Relaxed surfaces of Zr2B2Ag5 (P-3m1)

Miller indices refer to the conventional cell with roughly a = 3.1 Å, c = 17.4 Å. A slab's termination, or an adsorbate's site, needn't be the most stable one. Unless it was free, the lattice is the bulk crystal's, which may come from another functional.

A (0001) slab (5 Ag, 2 B and 2 Zr atoms), relaxed in r2SCAN with the first 3 atoms held:
9
Lattice="3.1137 0 0 -1.5568 2.6965 0 0 0 30.0099" pbc="T T F"
Ag 0 1.798 11.919
Ag 1.557 0.899 14.173
Zr 0 0 16.613
Ag 1.557 0.899 7.532
Ag 0 0 9.713
B 1.557 0.899 18.346
B 0 1.798 18.335
Zr 0 0 20.08
Ag 0 1.798 22.445

A (0001) slab (5 Ag, 2 B and 2 Zr atoms), relaxed in r2SCAN with the first 5 atoms held:
9
Lattice="3.1137 0 0 -1.5568 2.6965 0 0 0 30.0543" pbc="T T F"
Ag 1.557 0.899 11.964
Zr 0 0 14.404
B 1.557 0.899 16.137
B 0 1.798 16.127
Zr 0 0 17.86
Ag 0 0 7.516
Ag 0 1.798 9.71
Ag 0 1.798 20.294
Ag 1.557 0.899 22.521
